Relaxed structures from a DFT study of interstitial H near the interface of nitrided SiO2 on 4H-SiC(11-20)

They can include metastable forms and reference structures, such as a clean host or a free molecule. Learned potentials proposed many of the starting structures, and made any amorphous part.

A periodic cell (C68H5N12O60Si107, net moment 1 μB), relaxed in r2SCAN:
252
Lattice="10.6618 0 0 0 10.0772 0 0.2082 1.0451 27.3764" pbc="T T T"
Si 2.653 0.213 0.598
C 2.742 2.172 0.558
Si 0.967 2.92 0.632
Si 8.035 0.438 0.721
Si 9.971 5.424 0.675
Si 6.217 7.854 0.704
C 6.322 9.727 0.695
Si 6.285 2.892 0.775
N 0.896 4.682 0.848
Si 4.607 5.326 0.773
Si 0.956 7.881 0.768
N 1.024 9.644 0.847
N 7.871 2.189 0.902
N 6.23 4.645 0.891
N 4.643 7.078 0.903
N 10.03 7.175 0.892
C 0.059 2.166 2.128
C 8.953 4.706 2.117
C 7.224 7.21 2.147
C 3.637 9.699 2.125
Si 0.093 0.278 2.167
Si 5.394 0.302 2.194
C 5.366 2.185 2.239
Si 3.601 2.784 2.198
Si 8.93 2.816 2.169
C 3.602 4.681 2.215
Si 1.838 5.312 2.199
Si 7.183 5.323 2.192
C 1.893 7.193 2.217
Si 3.664 7.792 2.204
Si 8.999 7.837 2.175
C 8.981 9.739 2.152
Si 2.738 0.257 3.707
Si 8.088 0.286 3.729
C 2.712 2.157 3.722
C 8.082 2.189 3.744
Si 0.937 2.791 3.718
C 0.953 4.683 3.743
Si 9.84 5.321 3.721
C 9.849 7.222 3.744
Si 6.317 7.837 3.728
C 0.957 9.725 3.736
C 6.305 9.729 3.723
Si 6.29 2.805 3.757
C 6.304 4.699 3.754
Si 4.513 5.313 3.757
C 4.536 7.214 3.762
Si 0.976 7.832 3.751
Si 0.079 0.278 5.279
Si 5.413 0.277 5.268
C 0.069 2.172 5.271
C 5.4 2.173 5.283
Si 3.618 2.789 5.271
Si 8.957 2.8 5.284
C 3.623 4.679 5.286
C 8.957 4.689 5.268
Si 1.845 5.311 5.281
Si 7.183 5.321 5.285
C 1.86 7.209 5.284
C 7.194 7.216 5.271
Si 3.639 7.835 5.287
Si 8.968 7.838 5.281
C 3.632 9.724 5.261
C 8.963 9.727 5.273
Si 2.741 0.277 6.81
Si 8.074 0.28 6.814
C 2.735 2.171 6.816
C 8.067 2.175 6.823
Si 0.959 2.794 6.813
Si 6.289 2.799 6.819
C 0.96 4.683 6.819
C 6.293 4.688 6.822
Si 4.515 5.314 6.822
Si 9.848 5.318 6.812
C 4.522 7.211 6.824
C 9.854 7.212 6.817
Si 0.969 7.834 6.818
Si 6.299 7.837 6.809
C 0.966 9.723 6.823
C 6.296 9.725 6.808
C 7.19 7.212 8.343
Si 5.407 10.357 8.345
C 0.071 2.17 8.354
C 5.399 2.174 8.351
Si 3.623 2.796 8.36
Si 8.956 2.795 8.363
C 3.625 4.685 8.358
C 8.958 4.684 8.353
Si 1.849 5.315 8.355
Si 7.183 5.319 8.355
C 1.858 7.21 8.35
Si 3.634 7.836 8.36
Si 8.966 7.835 8.351
C 3.629 9.726 8.355
C 8.963 9.724 8.354
Si 0.077 10.354 8.367
C 2.731 2.171 9.908
C 8.062 2.172 9.905
Si 0.951 2.79 9.899
Si 6.285 2.8 9.886
C 0.958 4.679 9.892
C 6.292 4.688 9.893
Si 4.517 5.317 9.892
Si 9.843 5.311 9.894
C 4.529 7.215 9.899
C 9.858 7.207 9.884
Si 0.975 7.831 9.887
Si 6.306 7.837 9.88
C 0.967 9.721 9.918
C 6.298 9.725 9.876
Si 2.743 10.353 9.904
Si 8.076 10.355 9.895
C 5.401 2.184 11.418
C 10.724 2.165 11.437
C 3.638 4.693 11.43
C 8.943 4.676 11.44
Si 1.852 5.303 11.424
Si 7.17 5.322 11.432
C 1.869 7.21 11.41
C 7.197 7.218 11.411
Si 3.65 7.835 11.444
Si 8.985 7.835 11.42
C 8.96 9.727 11.437
Si 5.419 10.359 11.408
Si 3.612 2.801 11.451
Si 8.94 2.782 11.457
C 3.631 9.732 11.451
Si 10.738 10.344 11.471
C 6.313 9.728 12.948
C 2.686 2.18 13.034
C 8.039 2.161 13.036
Si 0.91 2.756 13.007
Si 6.27 2.806 12.976
C 0.95 4.66 12.971
C 6.285 4.696 13.01
Si 4.5 5.325 12.992
Si 9.863 5.318 12.952
C 4.573 7.208 13.01
C 9.908 7.206 12.952
Si 1.015 7.824 12.968
Si 6.339 7.833 12.97
Si 8.09 10.334 13.006
Si 2.726 10.372 13.001
C 0.971 9.712 13.074
N 2.033 7.141 14.234
N 10.595 2.039 14.322
N 5.244 2.177 14.254
N 3.511 4.66 14.308
N 7.342 7.173 14.27
N 9.03 9.614 14.345
Si 1.9 5.405 14.406
Si 8.956 7.852 14.432
Si 5.367 10.49 14.368
Si 9.01 2.8 14.533
Si 3.662 2.908 14.465
C 9.016 4.703 14.538
Si 7.259 5.414 14.459
Si 3.609 7.856 14.474
C 3.67 9.721 14.478
Si 10.619 10.363 14.561
H 3.16 10.077 15.384
O 6.367 10.145 15.579
O 0.936 5.188 15.725
O 9.662 7.144 15.743
H 8.43 2.306 15.801
O 6.478 4.961 15.801
Si 9.996 5.532 15.909
O 4.202 7.349 15.9
O 3.161 2.553 15.992
O 0.462 9.927 16.078
O 4.171 4.711 17.124
Si 5.755 5.077 17.223
Si 6.411 10.042 17.161
Si 3.351 3.35 17.41
O 9.547 5.079 17.397
Si 4.654 7.622 17.425
O 5.151 9.147 17.622
O 7.789 9.357 17.586
Si 0.549 9.998 17.712
O 6.43 1.438 17.773
O 5.858 6.593 17.763
O 0.407 1.47 18.122
O 1.915 3.606 18.078
O 6.424 4.025 18.243
O 1.972 9.459 18.267
O 4.237 2.53 18.504
O 3.44 7.357 18.457
O 10.096 9.169 18.566
Si 5.845 2.592 18.71
Si 0.958 2.689 19.009
Si 9.881 5.047 18.977
Si 8.543 9.305 19.008
O 0.441 6.073 19.296
Si 2.76 8.528 19.338
O 10.332 3.564 19.436
O 7.902 8.049 19.795
O 8.626 5.516 19.898
O 8.285 10.616 19.937
O 3.958 9.33 20.063
O 6.322 2.356 20.22
O 1.825 2.185 20.273
O 1.802 7.923 20.498
Si 0.67 6.804 20.727
Si 8.445 6.886 20.766
Si 7.223 1.228 20.956
O 9.914 7.422 21.225
O 6.164 10.168 21.444
Si 4.579 9.805 21.471
Si 2.371 1.861 21.743
O 3.768 1.071 21.827
O 1.038 5.709 21.872
O 7.479 6.643 22.029
O 8.065 1.981 22.12
O 1.202 0.994 22.47
O 4.326 8.621 22.542
O 2.669 3.194 22.62
O 9.682 4.138 22.625
O 7.009 4.239 22.944
Si 8.334 3.298 23.034
Si 0.185 5.168 23.145
Si 6.858 5.819 23.293
O 5.325 6.335 23.562
H 2.599 6.771 23.647
Si 4.963 7.913 23.844
O 10.198 6.388 23.956
O 6.426 8.554 24.044
Si 1.053 10.864 24.067
Si 2.333 3.416 24.188
O 1.196 4.546 24.233
O 10.165 10.745 24.438
O 1.945 9.61 24.519
O 8.61 2.814 24.562
O 7.715 6.006 24.665
O 1.684 2.077 24.818
O 8.913 8.286 25.041
O 7.588 10.551 25.007
O 3.613 3.792 25.082
Si 9.123 6.686 25.106
Si 8.922 1.36 25.189
O 4.066 8.283 25.157
Si 7.457 8.961 25.189
Si 2.885 9.214 25.774
Si 4.06 4.035 26.613
O 9.566 6.155 26.571
O 6.931 8.433 26.617
O 3.417 10.538 26.613
O 9.193 1.351 26.776
O 5.613 3.515 26.822
H 0.432 3.654 26.774
O 4.13 5.663 26.839
O 1.918 8.408 26.794
H 5.991 1.042 27.181

A periodic cell (C68H5N12O60Si107, charge +1), relaxed in r2SCAN:
252
Lattice="10.6618 0 0 0 10.0772 0 0.2082 1.0451 27.3764" pbc="T T T"
Si 2.629 0.168 0.601
C 2.72 2.129 0.56
Si 0.943 2.881 0.639
Si 8.011 0.398 0.732
Si 9.944 5.389 0.693
Si 6.186 7.818 0.707
C 6.298 9.69 0.699
Si 6.269 2.852 0.783
N 0.87 4.645 0.847
Si 4.585 5.285 0.777
Si 0.925 7.842 0.778
N 0.999 9.605 0.847
N 7.855 2.149 0.903
N 6.21 4.606 0.892
N 4.613 7.038 0.899
N 10.001 7.139 0.899
C 0.039 2.128 2.133
C 8.93 4.667 2.125
C 7.198 7.172 2.142
C 3.615 9.658 2.123
Si 0.072 0.239 2.173
Si 5.372 0.264 2.201
C 5.346 2.147 2.243
Si 3.581 2.745 2.205
Si 8.91 2.776 2.177
C 3.579 4.641 2.216
Si 1.815 5.273 2.202
Si 7.16 5.285 2.197
C 1.869 7.153 2.218
Si 3.64 7.752 2.208
Si 8.972 7.801 2.183
C 8.959 9.701 2.157
Si 2.716 0.219 3.711
Si 8.066 0.25 3.736
C 2.692 2.118 3.726
C 8.062 2.152 3.749
Si 0.917 2.753 3.724
C 0.932 4.646 3.746
Si 9.819 5.284 3.729
C 9.826 7.185 3.748
Si 6.294 7.8 3.73
C 0.936 9.687 3.739
C 6.283 9.692 3.727
Si 6.269 2.768 3.764
C 6.282 4.662 3.757
Si 4.492 5.275 3.761
C 4.513 7.176 3.762
Si 0.953 7.795 3.755
Si 0.059 0.241 5.283
Si 5.393 0.241 5.272
C 0.049 2.135 5.276
C 5.381 2.136 5.288
Si 3.599 2.752 5.275
Si 8.938 2.763 5.289
C 3.602 4.642 5.289
C 8.937 4.652 5.274
Si 1.825 5.274 5.284
Si 7.162 5.285 5.289
C 1.839 7.172 5.287
C 7.172 7.179 5.272
Si 3.618 7.798 5.289
Si 8.947 7.802 5.285
C 3.612 9.687 5.263
C 8.943 9.69 5.277
C 2.717 2.135 6.821
C 8.048 2.139 6.829
Si 0.94 2.759 6.817
Si 6.271 2.763 6.823
C 0.941 4.647 6.823
C 6.274 4.652 6.826
Si 4.496 5.279 6.824
Si 9.83 5.282 6.816
C 4.503 7.175 6.827
C 9.835 7.176 6.821
Si 0.949 7.799 6.821
Si 6.279 7.801 6.811
C 0.947 9.687 6.826
C 6.277 9.689 6.812
Si 2.722 10.318 6.813
Si 8.054 10.322 6.818
C 7.172 7.177 8.346
Si 5.389 10.323 8.348
C 5.382 2.139 8.357
C 10.715 2.135 8.36
Si 3.606 2.761 8.363
Si 8.939 2.76 8.367
C 3.608 4.65 8.362
C 8.94 4.649 8.358
Si 1.831 5.28 8.357
Si 7.166 5.284 8.358
C 1.84 7.175 8.354
Si 3.615 7.801 8.362
Si 8.947 7.8 8.354
C 3.611 9.691 8.358
C 8.945 9.689 8.359
Si 10.721 10.319 8.369
C 2.715 2.137 9.913
C 8.046 2.138 9.911
Si 0.936 2.756 9.901
Si 6.27 2.766 9.889
C 0.941 4.645 9.897
C 6.276 4.654 9.898
Si 4.502 5.283 9.893
Si 9.827 5.277 9.896
C 4.513 7.18 9.902
C 9.842 7.173 9.888
Si 0.958 7.797 9.888
Si 6.289 7.803 9.882
C 0.95 9.686 9.923
C 6.281 9.691 9.881
Si 2.726 10.319 9.905
Si 8.059 10.321 9.897
C 10.709 2.131 11.443
C 5.387 2.15 11.425
C 8.929 4.643 11.447
C 3.624 4.659 11.435
Si 1.838 5.27 11.424
Si 7.156 5.289 11.433
C 1.853 7.177 11.415
C 7.182 7.185 11.416
Si 3.634 7.802 11.443
Si 8.969 7.802 11.42
C 8.944 9.694 11.443
Si 5.403 10.326 11.41
Si 8.925 2.749 11.46
Si 3.598 2.767 11.451
C 3.615 9.698 11.455
Si 10.721 10.312 11.471
C 2.671 2.146 13.039
C 8.026 2.13 13.044
Si 0.897 2.724 13.007
Si 6.257 2.774 12.978
C 0.937 4.628 12.976
C 6.273 4.663 13.018
Si 4.489 5.292 12.992
Si 9.852 5.287 12.952
C 4.56 7.174 13.014
C 9.893 7.174 12.957
Si 1 7.791 12.968
Si 6.325 7.8 12.971
C 6.299 9.696 12.955
Si 2.71 10.339 12.999
Si 8.075 10.303 13.007
C 0.956 9.679 13.08
N 2.018 7.109 14.241
N 10.583 2.008 14.33
N 5.231 2.145 14.262
N 3.502 4.629 14.316
N 7.327 7.142 14.281
Si 1.892 5.372 14.402
Si 8.942 7.822 14.43
N 9.013 9.585 14.355
Si 5.349 10.459 14.364
Si 8.998 2.768 14.536
Si 3.649 2.876 14.46
Si 7.252 5.382 14.458
Si 3.592 7.824 14.465
C 3.654 9.687 14.481
C 9.009 4.673 14.55
Si 10.601 10.335 14.553
H 3.14 10.047 15.383
O 6.332 10.111 15.595
O 0.935 5.16 15.732
O 9.655 7.123 15.748
H 8.422 2.277 15.81
O 6.488 4.921 15.815
Si 9.998 5.515 15.901
O 4.18 7.317 15.908
O 3.152 2.527 15.998
O 0.438 9.91 16.096
O 4.176 4.691 17.143
Si 5.765 5.038 17.228
Si 6.385 10.018 17.169
Si 3.351 3.328 17.402
O 9.589 5.103 17.426
Si 4.675 7.58 17.405
O 7.752 9.316 17.605
O 5.123 9.116 17.651
Si 0.49 9.993 17.713
O 6.421 1.401 17.807
O 5.868 6.56 17.77
O 1.923 3.593 18.089
O 0.402 1.456 18.157
O 6.422 3.996 18.271
O 1.896 9.404 18.32
O 4.224 2.5 18.505
O 3.464 7.333 18.485
O 10.062 9.162 18.591
Si 5.829 2.565 18.727
Si 0.979 2.678 19.025
Si 9.93 5.058 18.987
Si 8.505 9.298 19.021
O 0.513 6.096 19.346
Si 2.843 8.567 19.271
O 10.382 3.588 19.475
O 7.889 8.046 19.836
O 8.702 5.538 19.939
O 8.251 10.606 19.951
O 3.931 9.379 20.097
O 6.276 2.324 20.248
O 1.847 2.153 20.282
O 1.939 7.854 20.644
Si 0.63 6.727 20.812
Si 8.449 6.897 20.799
Si 7.208 1.224 20.982
O 9.937 7.463 21.248
H 2.474 7.977 21.464
Si 4.579 9.829 21.521
O 6.159 10.15 21.5
Si 2.346 1.853 21.774
O 3.758 1.074 21.896
O 1.054 5.723 21.98
O 8.065 1.977 22.127
O 7.499 6.643 22.061
O 1.187 0.947 22.465
O 4.229 8.56 22.494
O 2.6 3.195 22.642
O 9.701 4.108 22.662
O 7.013 4.234 22.927
Si 8.329 3.285 23.056
Si 10.829 5.139 23.244
Si 6.836 5.803 23.302
O 5.29 6.317 23.512
Si 4.909 7.88 23.835
O 10.143 6.369 23.989
O 6.34 8.574 24.023
Si 1.003 10.835 24.07
Si 2.31 3.389 24.23
O 1.204 4.553 24.312
O 10.109 10.73 24.407
O 1.886 9.571 24.51
O 8.58 2.804 24.582
O 7.654 5.995 24.688
O 1.633 2.048 24.817
O 8.841 8.274 25.014
O 7.534 10.546 24.98
O 3.614 3.728 25.09
Si 9.06 6.68 25.14
O 3.963 8.207 25.105
Si 8.877 1.337 25.195
Si 7.389 8.96 25.178
Si 2.824 9.169 25.775
Si 4.049 3.988 26.63
O 9.515 6.142 26.587
O 6.863 8.414 26.593
O 3.377 10.487 26.599
O 9.158 1.295 26.773
O 5.601 3.47 26.827
H 0.406 3.612 26.781
O 4.114 5.619 26.836
O 1.864 8.362 26.789
H 5.967 11.089 27.188

A periodic cell (C68H5N12O60Si107, charge +1), relaxed in r2SCAN:
252
Lattice="10.6618 0 0 0 10.0772 0 0.2082 1.0451 27.3764" pbc="T T T"
Si 2.661 0.162 0.629
C 2.761 2.146 0.635
Si 8.036 0.414 0.696
Si 9.946 5.406 0.685
Si 6.222 7.831 0.704
C 6.321 9.706 0.687
Si 6.282 2.875 0.772
Si 1.09 2.958 0.778
Si 4.616 5.323 0.807
Si 0.947 7.858 0.751
N 7.867 2.171 0.88
N 6.23 4.625 0.899
N 0.903 4.673 0.858
N 4.644 7.066 0.916
N 10.022 7.147 0.888
N 1.026 9.618 0.853
C 0.044 2.143 2.069
C 8.949 4.685 2.123
C 3.641 9.676 2.142
C 8.977 9.721 2.138
Si 0.09 0.24 2.162
Si 5.401 0.275 2.199
C 5.374 2.162 2.24
Si 8.906 2.8 2.16
C 3.605 4.665 2.24
Si 1.851 5.316 2.234
Si 7.178 5.305 2.206
C 1.891 7.182 2.207
C 7.22 7.19 2.152
Si 3.668 7.774 2.22
Si 8.992 7.816 2.179
Si 3.625 2.77 2.263
Si 2.734 0.234 3.726
Si 8.083 0.262 3.729
C 2.708 2.135 3.747
C 8.084 2.166 3.736
Si 0.943 2.781 3.738
C 0.947 4.667 3.747
Si 9.83 5.303 3.735
C 9.842 7.203 3.744
Si 6.313 7.816 3.74
C 0.949 9.712 3.735
C 6.301 9.707 3.725
Si 6.291 2.784 3.768
C 6.301 4.677 3.762
Si 4.513 5.297 3.787
C 4.53 7.193 3.774
Si 0.967 7.815 3.755
Si 0.067 0.251 5.285
Si 5.405 0.252 5.277
C 0.056 2.147 5.26
C 5.393 2.149 5.285
Si 3.613 2.767 5.3
Si 8.945 2.778 5.289
C 3.613 4.656 5.3
C 8.948 4.666 5.272
Si 1.837 5.292 5.3
Si 7.174 5.299 5.301
C 1.849 7.188 5.284
C 7.184 7.192 5.278
Si 3.63 7.812 5.302
Si 8.958 7.815 5.29
C 3.624 9.7 5.269
C 8.954 9.704 5.271
C 2.721 2.144 6.826
C 8.055 2.148 6.82
Si 0.947 2.77 6.822
Si 6.277 2.773 6.83
C 0.946 4.657 6.824
C 6.28 4.661 6.829
Si 4.503 5.29 6.842
Si 9.834 5.293 6.825
C 4.508 7.185 6.834
C 9.84 7.186 6.82
Si 0.954 7.809 6.827
Si 6.285 7.811 6.822
C 0.951 9.698 6.823
C 6.282 9.699 6.812
Si 2.727 10.327 6.824
Si 8.06 10.331 6.82
C 5.382 2.145 8.354
C 10.714 2.14 8.351
Si 3.606 2.767 8.376
Si 8.938 2.766 8.37
C 3.607 4.656 8.367
C 8.94 4.655 8.357
Si 1.831 5.286 8.369
Si 7.165 5.29 8.37
C 1.84 7.181 8.354
C 7.172 7.183 8.35
Si 3.616 7.807 8.374
Si 8.947 7.805 8.362
C 3.611 9.696 8.361
C 8.945 9.694 8.355
Si 5.389 10.328 8.354
Si 10.721 10.324 8.373
C 2.709 2.139 9.913
C 8.041 2.139 9.905
Si 0.93 2.758 9.906
Si 6.264 2.768 9.897
C 0.935 4.646 9.897
C 6.27 4.656 9.9
Si 4.496 5.286 9.908
Si 9.821 5.279 9.905
C 4.507 7.182 9.909
C 9.836 7.174 9.89
Si 0.952 7.798 9.896
Si 6.284 7.805 9.892
C 0.944 9.688 9.918
C 6.276 9.693 9.88
Si 2.72 10.32 9.913
Si 8.053 10.322 9.9
C 5.376 2.148 11.423
C 10.698 2.129 11.438
C 8.917 4.64 11.443
C 3.612 4.658 11.439
Si 1.826 5.267 11.436
Si 7.144 5.286 11.444
C 1.843 7.174 11.415
C 7.171 7.183 11.419
Si 8.958 7.8 11.43
C 8.933 9.691 11.438
Si 5.391 10.324 11.416
Si 8.914 2.746 11.464
Si 3.587 2.766 11.462
Si 3.624 7.8 11.457
C 3.605 9.696 11.455
Si 10.71 10.308 11.473
C 2.657 2.142 13.038
C 8.009 2.122 13.036
Si 0.881 2.717 13.014
Si 6.241 2.768 12.985
C 0.919 4.621 12.979
C 6.254 4.657 13.018
Si 4.47 5.287 13.005
Si 9.831 5.279 12.96
C 4.542 7.17 13.023
C 9.877 7.166 12.96
Si 0.984 7.784 12.973
Si 6.308 7.795 12.981
C 6.281 9.69 12.952
Si 2.694 10.334 13.005
Si 8.057 10.294 13.008
C 0.939 9.672 13.068
N 1.998 7.099 14.239
N 10.563 1.992 14.323
N 5.214 2.136 14.262
N 3.48 4.62 14.318
N 7.31 7.132 14.277
N 8.991 9.571 14.341
Si 1.868 5.364 14.417
Si 8.922 7.808 14.442
Si 5.331 10.448 14.374
Si 8.978 2.755 14.538
Si 3.629 2.867 14.474
C 8.977 4.658 14.54
Si 7.219 5.374 14.474
Si 3.57 7.818 14.487
C 3.632 9.683 14.482
Si 10.581 10.313 14.551
H 3.124 10.042 15.387
O 6.314 10.077 15.591
O 0.902 5.142 15.734
H 8.393 2.258 15.802
O 6.412 4.941 15.809
O 9.623 7.092 15.753
Si 9.959 5.48 15.908
O 4.14 7.314 15.924
O 3.11 2.503 15.993
O 0.413 9.824 16.051
O 4.096 4.652 17.148
Si 5.68 5.035 17.231
Si 6.35 9.984 17.172
Si 3.292 3.276 17.424
O 9.497 4.991 17.382
Si 4.581 7.586 17.452
O 7.711 9.268 17.6
O 5.079 9.112 17.653
Si 0.453 9.923 17.682
O 6.403 1.385 17.773
O 5.772 6.544 17.793
O 0.249 1.408 18.018
O 1.859 3.485 18.12
O 6.364 3.975 18.235
O 1.879 9.427 18.266
O 4.191 2.452 18.503
O 3.362 7.334 18.485
O 10.023 9.089 18.567
Si 5.799 2.538 18.7
Si 0.851 2.548 18.976
Si 9.811 4.951 18.96
Si 8.47 9.22 19.015
O 0.361 5.995 19.282
Si 2.66 8.506 19.345
O 10.274 3.479 19.445
O 7.849 7.962 19.817
O 8.546 5.419 19.869
O 8.201 10.523 19.955
O 3.823 9.328 20.099
O 1.624 1.86 20.218
O 6.27 2.306 20.212
O 1.693 7.874 20.496
Si 0.589 6.73 20.701
Si 8.357 6.768 20.76
Si 7.13 1.154 20.947
O 9.829 7.266 21.275
Si 4.462 9.781 21.503
O 6.049 10.126 21.451
Si 2.373 1.983 21.648
H 2.405 4.248 21.755
O 0.995 5.606 21.837
O 3.642 1.027 21.918
O 2.944 3.464 21.911
O 7.382 6.514 22.018
O 7.966 1.895 22.128
O 9.467 4.162 22.509
O 4.261 8.559 22.553
O 1.238 1.502 22.722
Si 8.21 3.226 23.007
O 6.86 4.131 23.012
Si 10.709 5.056 23.041
Si 6.775 5.727 23.308
O 5.264 6.281 23.614
Si 4.927 7.872 23.845
O 1.033 4.155 23.941
O 10.247 6.234 24.025
O 6.398 8.491 24.044
Si 1.015 10.933 24.164
O 10.118 10.627 24.378
O 8.63 2.749 24.513
O 2.005 9.705 24.462
O 7.706 5.913 24.644
O 8.892 8.19 25.012
O 7.568 10.48 25.006
Si 8.903 1.287 25.147
Si 9.104 6.593 25.099
Si 1.708 3.491 25.185
O 4.02 8.243 25.153
Si 7.443 8.888 25.178
O 1.384 1.951 25.329
O 3.271 3.819 25.294
Si 2.876 9.225 25.747
H 0.896 3.996 26.458
O 9.565 6.088 26.58
O 6.936 8.385 26.624
O 3.43 10.516 26.635
O 9.188 1.335 26.739
Si 4.047 4.046 26.702
O 1.868 8.426 26.74
O 5.589 3.509 26.811
O 4.119 5.667 26.88
H 5.983 11.09 27.174
